Relaxed structures from a DFT study of an O vacancy holding one H in amorphous In-Ga oxide (In:Ga = 1:2)

They can include metastable forms and reference structures, such as a clean host or a free molecule. Learned potentials proposed many of the starting structures, and made any amorphous part.

A periodic cell (Ga48HIn24O107, charge +1), relaxed in r2SCAN:
180
Lattice="13.1035 0 0 0 13.1035 0 0 0 13.1035" pbc="T T T"
O 3.027 9.973 0.035
O 3.02 12.835 0.064
In 9.282 10.372 0.205
Ga 4.54 6.162 0.306
O 0.67 8.195 0.439
In 7.302 1.184 0.738
O 6.409 6.71 0.857
O 8.518 8.58 0.929
O 0.512 11.18 0.875
O 5.894 9.588 1.027
O 10.951 0.705 1.139
Ga 3.203 1.259 1.092
H 8.785 2.398 1.208
O 6.338 3.303 1.189
O 3.635 7.742 1.226
In 7.638 5.081 1.313
O 9.643 5.963 1.282
Ga 11.635 5.325 1.502
Ga 4.128 9.545 1.492
Ga 0.355 3.092 1.618
O 11.028 9.938 1.568
O 11.505 3.413 1.698
O 9.115 11.774 1.702
Ga 6.876 8.245 1.825
Ga 10.21 2.191 2.03
O 4.405 5.287 1.988
O 1.627 1.859 2.069
In 10.089 7.973 2.203
O 0.357 4.801 2.295
O 11.949 6.976 2.325
Ga 0.533 7.803 2.282
In 11.09 11.948 2.36
O 7.051 0.095 2.505
O 4.139 0.988 2.599
Ga 5.39 3.74 2.849
In 1.295 11.094 2.85
O 3.247 10.178 2.933
Ga 3.664 6.715 2.979
O 1.816 6.827 3.197
O 0.259 9.325 3.291
Ga 8.166 11.966 3.259
O 7.02 4.943 3.377
O 7.731 7.782 3.371
O 12.724 12.388 3.426
O 4.962 8.148 3.457
O 3.72 3.326 3.72
Ga 2.793 1.62 3.757
O 9.624 2.278 3.761
O 2.113 12.712 3.903
In 5.686 0.575 4.002
Ga 0.633 5.485 4.03
O 6.347 2.571 4.078
O 10.125 8.687 4.192
O 7.581 10.48 4.188
O 9.796 12.346 4.224
In 6.303 6.646 4.507
Ga 4.352 9.631 4.473
O 4.343 5.979 4.648
O 4.999 11.473 4.656
In 8.068 3.515 4.8
Ga 0.431 0.122 4.877
O 1.326 1.826 4.893
O 12.463 4.093 4.93
Ga 8.385 8.875 4.855
In 12.071 8.907 4.882
O 12.832 6.829 5.017
Ga 3.664 4.386 5.217
O 9.753 5.193 5.221
O 4.027 0.954 5.328
O 1.839 4.727 5.319
In 10.184 1.059 5.353
O 7.189 12.905 5.398
In 3.142 12.049 5.612
O 2.892 9.86 5.656
O 11.672 10.861 5.697
Ga 6.53 11.109 5.729
Ga 0.764 3.284 5.801
Ga 9.944 11.3 5.826
O 5.733 9.329 5.907
O 12.148 0.914 5.964
O 7.657 7.471 5.967
Ga 11.361 4.907 6.142
O 1.092 12.235 6.331
O 8.726 2.138 6.434
O 7.316 4.806 6.421
O 8.822 10 6.45
Ga 8.727 6.032 6.487
O 4.576 3.693 6.638
Ga 0.395 7.127 6.746
Ga 4.565 1.852 6.821
O 12.839 8.816 6.837
O 9.54 12.695 6.991
Ga 7.673 0.421 7.136
O 2.166 7.478 7.194
O 5.134 6.541 7.294
Ga 5.862 8.302 7.429
Ga 2.713 9.284 7.365
In 12.97 10.88 7.357
O 12.572 5.719 7.46
O 0.511 2.88 7.573
O 10.673 3.937 7.58
O 6.834 11.487 7.647
O 3.704 11.969 7.591
O 6.063 1.245 7.682
Ga 12.738 1.29 7.716
Ga 6.186 5.026 7.855
Ga 3.387 6.335 7.938
O 9.71 6.377 7.966
O 3.218 1.616 8.124
O 2.501 4.759 8.125
Ga 9.555 2.552 8.163
Ga 8.31 10.289 8.291
O 4.269 8.99 8.363
O 11.114 1.494 8.522
O 1.534 10.154 8.515
O 7.165 8.841 8.597
Ga 2.583 13.051 8.646
O 0.662 0.104 8.793
O 8.414 1.16 8.884
In 0.512 4.558 8.905
In 5.133 11.347 9.035
O 11.735 11.301 9.019
O 5.664 3.835 9.121
O 9.765 9.249 9.148
In 10.282 12.861 9.14
In 3.623 3.34 9.227
Ga 10.438 5.014 9.157
O 7.106 6.071 9.175
In 8.68 7.502 9.415
O 9.089 3.747 9.618
In 6.501 1.887 9.685
O 3.695 6.599 9.746
O 8.772 11.578 9.681
O 11.95 4.154 10.117
O 3.412 12.219 10.085
O 0.705 6.317 10.203
Ga 1.135 9.783 10.248
Ga 11.021 10.036 10.193
Ga 4.151 8.424 10.276
O 6.178 12.858 10.403
O 2.116 4 10.627
O 10.267 6.339 10.563
O 5.194 9.959 10.606
O 12.588 9.026 10.738
Ga 0.252 13.086 10.662
O 4.578 2.162 10.759
Ga 2.372 5.889 10.857
O 2.389 8.655 10.971
O 11.56 0.268 11.05
O 1.603 1.116 11.101
In 6.486 5.939 11.111
Ga 7.777 12.249 11.09
O 0.913 11.374 11.249
In 12.193 6.916 11.343
Ga 8.746 3.479 11.412
In 4.307 0.211 11.533
O 7.962 7.632 11.46
O 7.157 2.603 11.615
O 5.124 7.543 11.722
Ga 1.875 2.692 11.93
Ga 11.901 3.712 11.915
O 10.799 10.72 11.904
O 10.32 2.712 12.122
In 6.461 9.133 12.064
O 5.144 4.809 12.183
O 7.622 10.804 12.172
O 8.686 0.303 12.275
O 8.288 5.092 12.266
Ga 10.483 0.819 12.432
Ga 9.402 6.759 12.423
Ga 5.253 2.963 12.494
O 2.733 6.303 12.562
O 10.861 7.921 12.674
O 0.269 2.982 12.818
O 11.911 5.338 12.761
Ga 1.931 11.434 12.835
Ga 2.41 8.149 12.859
In 12.311 9.692 13.031
O 5.401 1.099 13.09
O 3.319 2.733 13.078

A periodic cell (Ga48HIn24O107, charge +1), relaxed in HSE06:
180
Lattice="13.1035 0 0 0 13.1035 0 0 0 13.1035" pbc="T T T"
O 3.063 9.974 0.034
O 3.035 12.849 0.045
In 9.288 10.377 0.201
Ga 4.525 6.146 0.328
O 0.693 8.219 0.449
In 7.307 1.191 0.77
O 6.427 6.688 0.833
O 8.573 8.567 0.911
O 0.551 11.168 0.865
O 5.906 9.567 1.005
O 10.922 0.694 1.141
Ga 3.198 1.26 1.096
H 8.789 2.401 1.202
O 6.372 3.32 1.202
O 3.645 7.735 1.223
In 7.663 5.083 1.334
O 9.653 5.967 1.306
Ga 11.637 5.323 1.496
Ga 4.145 9.528 1.504
Ga 0.359 3.097 1.609
O 11.046 9.954 1.559
O 11.51 3.407 1.693
O 9.108 11.734 1.726
Ga 6.923 8.234 1.756
Ga 10.219 2.19 2.039
O 4.417 5.296 2.007
O 1.628 1.865 2.065
In 10.133 7.984 2.188
O 0.345 4.796 2.296
O 11.966 6.976 2.309
Ga 0.543 7.806 2.282
In 11.074 11.949 2.368
O 7.051 0.097 2.52
O 4.123 0.945 2.602
In 1.293 11.086 2.844
Ga 5.417 3.752 2.854
O 3.249 10.186 2.923
Ga 3.658 6.716 2.996
O 1.815 6.815 3.186
O 7.691 7.823 3.346
O 0.264 9.321 3.297
Ga 8.158 11.965 3.273
O 7.032 4.959 3.393
O 12.713 12.375 3.418
O 4.908 8.149 3.476
O 3.747 3.3 3.7
Ga 2.794 1.604 3.758
O 9.628 2.283 3.765
O 2.095 12.686 3.918
In 5.682 0.59 4.007
Ga 0.631 5.479 4.024
O 6.371 2.575 4.072
O 10.125 8.672 4.174
O 7.59 10.495 4.224
O 9.786 12.355 4.23
In 6.292 6.682 4.474
Ga 4.328 9.635 4.483
O 4.362 5.959 4.648
O 4.98 11.462 4.683
In 8.068 3.527 4.819
Ga 8.386 8.873 4.845
Ga 0.419 0.105 4.874
O 1.324 1.808 4.887
O 12.468 4.09 4.935
In 12.064 8.907 4.87
O 12.84 6.831 4.998
Ga 3.669 4.364 5.192
O 9.755 5.167 5.236
O 4.024 0.937 5.326
In 10.187 1.061 5.345
O 1.844 4.701 5.284
O 7.161 12.907 5.41
In 3.123 12.045 5.629
O 2.88 9.865 5.669
O 11.644 10.842 5.7
Ga 6.509 11.104 5.742
Ga 0.769 3.271 5.789
Ga 9.922 11.301 5.829
O 7.677 7.444 5.913
O 5.728 9.304 5.9
O 12.14 0.918 5.957
Ga 11.362 4.881 6.148
O 1.061 12.221 6.332
O 8.738 2.137 6.428
O 7.347 4.783 6.483
Ga 8.732 6.028 6.484
O 8.831 9.985 6.46
O 4.526 3.656 6.619
Ga 0.391 7.121 6.723
Ga 4.548 1.836 6.826
O 12.84 8.81 6.808
O 9.523 12.704 6.979
Ga 7.678 0.47 7.112
O 2.16 7.459 7.178
O 5.147 6.533 7.333
In 12.952 10.86 7.344
O 12.572 5.718 7.446
Ga 5.824 8.314 7.438
Ga 2.683 9.265 7.364
O 0.498 2.884 7.561
O 10.678 3.934 7.592
O 3.669 11.979 7.607
O 6.047 1.22 7.686
Ga 12.733 1.291 7.711
O 6.801 11.437 7.651
Ga 6.231 5.058 7.914
Ga 3.388 6.336 7.945
O 9.693 6.372 7.977
O 3.211 1.618 8.137
O 2.491 4.768 8.14
Ga 9.563 2.552 8.172
Ga 8.288 10.27 8.292
O 4.235 8.961 8.353
O 11.107 1.473 8.514
O 1.502 10.128 8.51
O 7.169 8.798 8.576
Ga 2.568 13.068 8.671
O 0.653 0.116 8.801
O 8.402 1.178 8.867
In 0.507 4.566 8.894
O 11.713 11.287 8.998
In 5.126 11.404 9.032
O 5.647 3.805 9.074
In 10.271 12.845 9.112
In 3.62 3.344 9.213
Ga 10.437 5.018 9.161
O 9.734 9.252 9.184
O 7.12 6.044 9.263
In 8.677 7.492 9.428
O 9.111 3.745 9.626
In 6.498 1.899 9.673
O 8.753 11.596 9.666
O 3.67 6.611 9.75
O 11.959 4.164 10.113
O 3.43 12.263 10.097
O 0.697 6.303 10.222
Ga 11.02 10.03 10.194
Ga 4.141 8.432 10.263
Ga 1.127 9.786 10.251
O 6.183 12.876 10.411
O 2.133 3.998 10.627
O 10.272 6.348 10.565
O 5.195 9.973 10.551
O 12.586 9.026 10.737
Ga 0.235 13.087 10.67
O 4.585 2.176 10.756
Ga 2.369 5.882 10.86
O 2.391 8.676 10.976
O 11.541 0.252 11.055
O 1.568 1.127 11.108
Ga 7.782 12.266 11.091
In 6.515 5.989 11.2
O 0.927 11.38 11.247
In 12.19 6.911 11.34
Ga 8.749 3.5 11.414
In 4.329 0.243 11.542
O 7.974 7.661 11.478
O 7.153 2.643 11.582
O 5.135 7.582 11.701
Ga 1.881 2.694 11.926
Ga 11.905 3.717 11.909
O 10.803 10.695 11.909
In 6.442 9.181 12.021
O 10.323 2.719 12.116
O 5.154 4.822 12.199
O 7.637 10.812 12.167
O 8.671 0.318 12.289
O 8.315 5.109 12.287
Ga 10.47 0.831 12.43
Ga 9.412 6.782 12.437
Ga 5.275 2.973 12.476
O 2.746 6.316 12.555
O 10.892 7.91 12.683
O 0.279 3.004 12.814
O 11.906 5.336 12.758
Ga 1.965 11.431 12.825
Ga 2.426 8.16 12.857
In 12.326 9.697 13.034
O 5.437 1.124 13.085
O 3.329 2.715 13.068

A periodic cell (Ga48In24O108), relaxed in r2SCAN:
180
Lattice="13.1035 0 0 0 13.1035 0 0 0 13.1035" pbc="T T T"
O 2.988 12.855 0.047
O 3.084 9.98 0.056
In 9.291 10.316 0.227
Ga 4.539 6.111 0.338
O 0.714 8.221 0.493
In 7.291 1.324 0.783
O 6.469 6.532 0.841
O 8.597 8.418 0.844
O 0.525 11.155 0.878
O 5.957 9.49 1.031
Ga 3.209 1.256 1.098
O 10.852 0.742 1.194
O 8.688 2.838 1.195
O 6.079 3.318 1.177
O 3.668 7.733 1.244
In 7.752 4.803 1.313
O 9.703 5.961 1.349
Ga 11.664 5.344 1.489
Ga 4.185 9.52 1.515
Ga 0.393 3.123 1.629
O 11.016 9.898 1.605
O 11.583 3.439 1.742
Ga 6.926 8.087 1.737
O 9.089 11.685 1.738
O 4.341 5.303 2.03
O 1.63 1.853 2.078
Ga 10.201 2.306 2.068
O 0.433 4.841 2.295
O 11.982 6.984 2.35
Ga 0.551 7.824 2.321
In 10.086 7.923 2.324
In 11.054 11.963 2.371
O 7.066 0.132 2.523
O 4.119 0.958 2.614
In 1.303 11.093 2.849
Ga 5.315 3.757 2.856
O 3.275 10.174 2.936
Ga 3.652 6.731 3.025
O 1.822 6.876 3.272
O 7.77 7.802 3.334
O 0.263 9.343 3.332
Ga 8.146 11.981 3.276
O 7.023 4.927 3.368
O 12.707 12.373 3.425
O 4.958 8.134 3.5
O 3.666 3.316 3.736
Ga 2.767 1.605 3.761
O 9.648 2.312 3.828
O 2.096 12.703 3.911
In 5.676 0.586 4.008
Ga 0.632 5.498 4.045
O 6.297 2.588 4.089
O 7.564 10.5 4.221
O 9.779 12.353 4.247
O 10.121 8.692 4.267
In 6.317 6.622 4.47
Ga 4.358 9.634 4.496
O 4.355 5.951 4.673
O 4.99 11.481 4.676
In 8.044 3.505 4.789
Ga 0.404 0.107 4.882
O 1.297 1.813 4.897
O 12.457 4.108 4.926
Ga 8.358 8.901 4.872
In 12.081 8.933 4.924
O 12.815 6.838 5.042
Ga 3.647 4.368 5.241
O 9.754 5.212 5.19
O 4.01 0.943 5.341
O 1.825 4.732 5.341
In 10.168 1.069 5.388
O 7.168 12.924 5.429
In 3.128 12.049 5.628
O 2.889 9.86 5.669
O 11.657 10.872 5.743
Ga 0.748 3.281 5.799
Ga 6.517 11.13 5.759
O 7.63 7.479 5.932
O 5.727 9.351 5.936
Ga 9.926 11.311 5.852
O 12.133 0.901 5.985
Ga 11.348 4.926 6.132
O 1.077 12.214 6.322
O 7.307 4.819 6.42
Ga 8.716 6.046 6.444
O 8.693 2.141 6.471
O 8.808 10.008 6.475
O 4.549 3.66 6.649
Ga 4.551 1.829 6.842
Ga 0.39 7.128 6.768
O 12.854 8.828 6.87
O 9.527 12.703 7.02
Ga 7.664 0.447 7.162
O 2.167 7.474 7.199
O 5.149 6.543 7.329
Ga 5.857 8.309 7.445
Ga 2.703 9.282 7.377
In 12.965 10.9 7.399
O 12.563 5.718 7.472
O 0.505 2.877 7.572
O 10.672 3.926 7.559
O 3.679 11.981 7.61
O 6.037 1.22 7.728
Ga 12.724 1.294 7.732
O 6.829 11.484 7.673
Ga 6.232 5.056 7.9
O 9.7 6.386 7.907
Ga 3.397 6.343 7.955
O 3.193 1.619 8.14
O 2.514 4.764 8.122
Ga 9.547 2.56 8.193
Ga 8.305 10.285 8.324
O 4.258 8.98 8.371
O 11.105 1.493 8.546
O 1.536 10.155 8.536
O 7.175 8.822 8.608
Ga 2.566 13.066 8.684
O 0.636 0.073 8.786
O 8.408 1.163 8.913
In 0.535 4.562 8.904
In 5.132 11.388 9.038
O 5.673 3.825 9.102
Ga 10.46 5.017 9.122
O 11.727 11.31 9.059
In 3.638 3.349 9.224
O 7.126 6.064 9.235
O 9.768 9.256 9.162
In 10.265 12.868 9.185
In 8.719 7.478 9.424
O 9.108 3.757 9.632
In 6.514 1.912 9.724
O 8.759 11.576 9.719
O 3.684 6.609 9.762
O 11.986 4.144 10.102
O 3.415 12.232 10.105
O 0.725 6.327 10.197
Ga 11.022 10.028 10.221
Ga 4.149 8.426 10.283
Ga 1.133 9.775 10.267
O 6.19 12.862 10.423
O 10.311 6.346 10.452
O 2.126 4.001 10.628
O 5.177 9.986 10.591
O 12.592 9.02 10.745
Ga 0.22 13.067 10.669
O 4.569 2.164 10.766
Ga 2.377 5.887 10.882
O 1.567 1.128 11.036
O 2.398 8.67 11.001
O 11.538 0.243 11.095
Ga 7.786 12.272 11.14
In 6.527 5.957 11.193
In 12.158 6.884 11.29
O 0.923 11.373 11.258
In 4.335 0.206 11.549
Ga 8.781 3.516 11.457
O 7.968 7.686 11.454
O 7.151 2.689 11.617
O 5.135 7.57 11.729
Ga 1.868 2.671 11.909
Ga 11.943 3.718 11.902
O 10.803 10.696 11.938
In 6.454 9.172 12.018
O 10.38 2.719 12.056
O 5.077 4.824 12.13
O 7.634 10.814 12.217
O 8.67 0.346 12.29
O 8.341 5.161 12.272
Ga 10.458 0.861 12.469
Ga 5.197 2.982 12.515
O 2.733 6.308 12.586
Ga 9.304 6.908 12.627
O 10.888 7.91 12.634
O 0.288 2.967 12.827
O 11.98 5.338 12.757
Ga 1.947 11.414 12.842
Ga 2.441 8.154 12.885
O 5.405 1.086 13.091
O 3.289 2.724 13.077
In 12.305 9.644 13.063

A periodic cell (Ga48HIn24O107, net moment 1 μB), relaxed in r2SCAN:
180
Lattice="13.1035 0 0 0 13.1035 0 0 0 13.1035" pbc="T T T"
O 5.273 1.125 0.003
O 3.338 2.827 0.001
O 3.117 9.953 0.032
O 3.032 12.83 0.064
In 9.31 10.404 0.157
Ga 4.557 6.132 0.321
O 0.722 8.238 0.451
O 6.48 6.618 0.839
O 8.579 8.592 0.886
O 0.549 11.174 0.853
In 7.107 1.207 1
Ga 3.35 1.276 1.041
O 5.94 9.534 1.026
O 10.775 0.814 1.152
O 6.262 3.312 1.185
O 9.721 6.027 1.238
O 3.668 7.715 1.221
In 7.756 4.988 1.34
H 8.905 3.281 1.416
Ga 11.731 5.351 1.484
Ga 4.179 9.506 1.524
O 11.045 10.006 1.529
Ga 0.423 3.109 1.62
O 11.602 3.451 1.725
O 9.061 11.78 1.669
Ga 6.955 8.176 1.754
O 1.684 1.862 2.03
Ga 10.144 2.391 2.003
O 4.401 5.29 2.005
In 10.173 8.014 2.151
O 0.454 4.83 2.291
O 12.015 6.995 2.321
Ga 0.583 7.842 2.289
In 11.018 12.034 2.352
O 4.142 0.969 2.62
O 6.825 12.945 2.556
In 1.268 11.114 2.832
Ga 5.377 3.752 2.85
O 3.227 10.159 2.917
Ga 3.668 6.712 2.995
O 1.838 6.87 3.236
Ga 8.117 11.889 3.248
O 7.74 7.758 3.34
O 0.251 9.352 3.295
O 7.013 4.93 3.391
O 12.687 12.44 3.385
O 4.931 8.144 3.459
Ga 2.758 1.627 3.705
O 3.72 3.321 3.719
O 9.599 2.266 3.755
O 2.073 12.705 3.895
O 6.375 2.518 3.995
Ga 0.648 5.507 4.042
In 5.635 0.542 4.077
O 10.151 8.687 4.147
O 7.561 10.422 4.215
O 9.753 12.312 4.187
In 6.304 6.655 4.489
Ga 4.303 9.605 4.48
O 4.349 5.969 4.663
O 4.949 11.433 4.675
O 1.29 1.833 4.845
In 8.05 3.496 4.798
Ga 8.417 8.844 4.828
Ga 0.388 0.135 4.869
O 12.466 4.119 4.921
In 12.077 8.928 4.893
O 12.856 6.863 5.024
Ga 3.657 4.373 5.219
O 9.764 5.176 5.221
O 3.966 0.943 5.336
In 10.15 1.038 5.338
O 1.836 4.716 5.325
O 7.154 12.872 5.405
O 2.834 9.84 5.646
In 3.091 12.033 5.592
O 11.679 10.889 5.68
Ga 6.487 11.071 5.718
Ga 0.746 3.271 5.793
Ga 9.94 11.312 5.825
O 7.684 7.453 5.933
O 5.694 9.275 5.893
O 12.123 0.94 5.966
Ga 11.352 4.877 6.157
O 1.054 12.257 6.335
O 8.71 2.154 6.416
O 7.313 4.802 6.428
O 8.897 9.939 6.428
Ga 8.731 6.014 6.476
O 4.568 3.659 6.617
Ga 4.553 1.829 6.82
Ga 0.374 7.144 6.767
O 12.799 8.83 6.869
O 9.515 12.719 6.928
Ga 7.683 0.382 7.128
O 2.151 7.482 7.215
O 5.145 6.529 7.314
Ga 5.846 8.296 7.431
Ga 2.699 9.292 7.368
In 12.924 10.911 7.383
O 12.564 5.714 7.458
O 0.489 2.857 7.566
O 10.703 3.878 7.586
O 6.805 11.4 7.6
O 3.691 11.934 7.551
O 6.034 1.174 7.667
Ga 12.694 1.267 7.741
Ga 6.222 5.043 7.888
Ga 3.39 6.34 7.937
O 9.711 6.315 7.969
O 3.212 1.607 8.121
Ga 9.552 2.498 8.148
O 2.511 4.758 8.105
Ga 8.343 10.221 8.228
O 4.258 8.983 8.357
O 1.519 10.173 8.503
O 11.08 1.424 8.568
O 7.198 8.779 8.562
Ga 2.59 13.031 8.594
O 0.694 0.12 8.811
O 8.374 1.141 8.83
In 0.527 4.55 8.885
In 5.149 11.361 8.998
O 11.702 11.351 9.047
O 5.667 3.801 9.071
O 9.824 9.172 9.116
In 3.628 3.337 9.209
Ga 10.448 4.962 9.164
O 7.127 6.04 9.231
In 8.709 7.463 9.42
O 8.723 11.493 9.536
In 10.266 12.916 9.511
O 9.112 3.695 9.623
In 6.511 1.88 9.656
O 3.713 6.602 9.743
O 3.419 12.188 10.032
O 11.98 4.143 10.113
Ga 11.049 10.006 10.149
O 0.726 6.33 10.164
Ga 1.179 9.8 10.245
Ga 4.183 8.423 10.272
O 6.155 12.867 10.381
O 2.122 4.02 10.608
O 10.291 6.31 10.572
O 5.24 9.96 10.559
Ga 0.45 0.024 10.703
O 4.59 2.189 10.744
O 12.633 9.038 10.724
Ga 2.385 5.901 10.845
O 2.424 8.662 10.966
Ga 7.779 12.218 10.957
O 1.84 1.144 11.081
O 11.848 0.409 11.171
In 6.541 5.976 11.19
In 12.217 6.925 11.306
O 1.003 11.377 11.261
O 9.178 0.232 11.442
Ga 8.744 3.457 11.421
In 4.227 0.252 11.474
O 8.005 7.671 11.47
O 7.138 2.608 11.583
O 5.158 7.577 11.73
O 10.823 10.723 11.85
Ga 1.929 2.736 11.942
Ga 11.946 3.731 11.915
In 6.485 9.19 12.044
O 10.346 2.783 12.164
O 5.138 4.828 12.154
O 7.621 10.895 12.185
O 8.318 5.095 12.258
Ga 10.586 0.899 12.414
Ga 9.436 6.78 12.444
Ga 5.274 2.984 12.462
O 2.747 6.304 12.552
O 10.918 7.944 12.651
O 0.303 2.962 12.805
O 12.027 5.362 12.751
Ga 2.455 8.149 12.855
Ga 2.002 11.395 12.861
In 12.34 9.716 13.002

A periodic cell (Ga48HIn24O107, net moment 1 μB), relaxed in HSE06:
180
Lattice="13.1035 0 0 0 13.1035 0 0 0 13.1035" pbc="T T T"
O 5.29 1.139 0.01
O 3.137 9.953 0.035
O 3.044 12.842 0.045
In 9.311 10.41 0.152
Ga 4.544 6.122 0.331
O 0.736 8.254 0.462
O 6.493 6.607 0.825
O 0.579 11.163 0.846
O 8.614 8.6 0.888
In 7.105 1.225 1.021
Ga 3.354 1.274 1.044
O 5.944 9.519 1.004
O 10.748 0.807 1.147
O 6.282 3.322 1.198
O 9.722 6.035 1.248
O 3.674 7.709 1.213
H 8.906 3.272 1.411
In 7.77 4.993 1.352
Ga 11.733 5.348 1.479
Ga 4.188 9.491 1.533
O 11.057 10.023 1.522
Ga 0.426 3.113 1.611
O 11.607 3.445 1.718
Ga 6.982 8.174 1.71
O 9.056 11.752 1.68
O 1.688 1.871 2.028
Ga 10.151 2.391 2.01
O 4.411 5.298 2.014
In 10.205 8.026 2.134
O 0.44 4.825 2.293
O 12.022 6.994 2.306
Ga 0.587 7.843 2.292
In 11.005 12.037 2.355
O 4.129 0.939 2.626
O 6.84 12.975 2.581
In 1.266 11.106 2.827
Ga 5.398 3.765 2.857
O 3.226 10.164 2.909
Ga 3.665 6.712 3
O 1.838 6.856 3.221
O 7.701 7.799 3.327
O 0.254 9.349 3.301
Ga 8.112 11.89 3.251
O 7.026 4.945 3.399
O 12.676 12.431 3.376
O 4.892 8.149 3.458
Ga 2.759 1.619 3.704
O 3.742 3.306 3.705
O 9.608 2.281 3.762
O 2.057 12.681 3.908
O 6.39 2.529 4.004
Ga 0.647 5.502 4.039
In 5.632 0.557 4.087
O 10.151 8.675 4.128
O 7.574 10.444 4.248
O 9.746 12.326 4.184
In 6.298 6.69 4.465
Ga 4.284 9.608 4.485
O 4.37 5.958 4.655
O 4.933 11.424 4.698
O 1.292 1.818 4.842
In 8.053 3.513 4.809
Ga 8.42 8.846 4.822
Ga 0.38 0.121 4.863
O 12.473 4.118 4.928
In 12.066 8.932 4.882
O 12.866 6.868 5.004
Ga 3.664 4.363 5.199
O 9.765 5.154 5.242
O 3.965 0.932 5.339
In 10.159 1.045 5.326
O 1.842 4.696 5.297
O 7.117 12.877 5.433
In 3.076 12.031 5.606
O 2.828 9.845 5.659
O 11.648 10.874 5.686
Ga 6.466 11.067 5.734
Ga 0.753 3.26 5.783
Ga 9.915 11.321 5.825
O 7.707 7.43 5.889
O 5.689 9.238 5.871
O 12.121 0.949 5.957
Ga 11.355 4.855 6.164
O 1.024 12.239 6.331
O 8.722 2.162 6.41
O 8.904 9.933 6.436
O 7.335 4.787 6.48
Ga 8.735 6.01 6.482
O 4.532 3.638 6.602
Ga 0.37 7.141 6.743
Ga 4.543 1.824 6.824
O 12.798 8.825 6.84
O 9.499 12.745 6.898
Ga 7.701 0.475 7.09
O 2.144 7.467 7.203
O 5.151 6.524 7.348
O 12.568 5.715 7.444
Ga 5.816 8.308 7.436
Ga 2.674 9.277 7.367
In 12.906 10.893 7.371
O 0.48 2.862 7.556
O 10.71 3.877 7.601
O 6.749 11.31 7.608
O 3.659 11.949 7.564
O 6.029 1.173 7.668
Ga 12.695 1.268 7.734
Ga 6.25 5.064 7.934
Ga 3.388 6.341 7.944
O 9.699 6.31 7.986
O 3.213 1.615 8.133
O 2.503 4.765 8.123
Ga 9.567 2.503 8.165
Ga 8.315 10.199 8.225
O 4.231 8.967 8.35
O 7.202 8.728 8.543
O 1.49 10.148 8.499
O 11.079 1.402 8.562
Ga 2.585 13.052 8.617
O 0.693 0.133 8.814
O 8.367 1.17 8.819
In 0.522 4.559 8.875
O 5.65 3.78 9.04
O 11.69 11.333 9.036
In 5.134 11.388 8.995
In 3.626 3.342 9.205
Ga 10.449 4.968 9.173
O 9.794 9.169 9.155
O 7.139 6.012 9.303
In 8.702 7.451 9.438
O 8.71 11.511 9.496
In 10.271 12.903 9.506
O 9.134 3.696 9.637
In 6.507 1.888 9.651
O 3.688 6.615 9.746
O 3.438 12.222 10.041
O 11.99 4.151 10.11
O 0.716 6.318 10.182
Ga 1.172 9.801 10.248
Ga 11.047 9.995 10.152
Ga 4.174 8.425 10.266
O 6.161 12.876 10.382
O 5.239 9.961 10.524
O 2.137 4.02 10.611
O 10.298 6.315 10.581
Ga 0.447 0.025 10.706
O 4.595 2.196 10.746
O 12.632 9.036 10.728
Ga 2.379 5.897 10.847
Ga 7.785 12.216 10.934
O 2.424 8.679 10.973
O 1.821 1.153 11.08
O 11.846 0.39 11.177
In 6.564 6.004 11.257
In 12.215 6.923 11.31
O 1.021 11.382 11.257
O 9.189 0.218 11.422
Ga 8.746 3.467 11.426
In 4.253 0.269 11.481
O 8.015 7.681 11.492
O 7.137 2.627 11.564
O 5.168 7.596 11.712
Ga 1.936 2.737 11.938
Ga 11.949 3.733 11.91
O 10.824 10.699 11.856
In 6.469 9.214 12.017
O 10.352 2.78 12.154
O 5.15 4.835 12.17
O 7.64 10.884 12.156
O 8.336 5.097 12.277
Ga 10.581 0.901 12.405
Ga 5.285 2.989 12.457
O 2.754 6.314 12.545
Ga 9.45 6.784 12.454
O 12.018 5.358 12.748
O 10.943 7.933 12.665
O 0.312 2.978 12.8
Ga 2.462 8.157 12.856
Ga 2.027 11.393 12.854
In 12.349 9.718 13.009
O 3.344 2.814 13.1
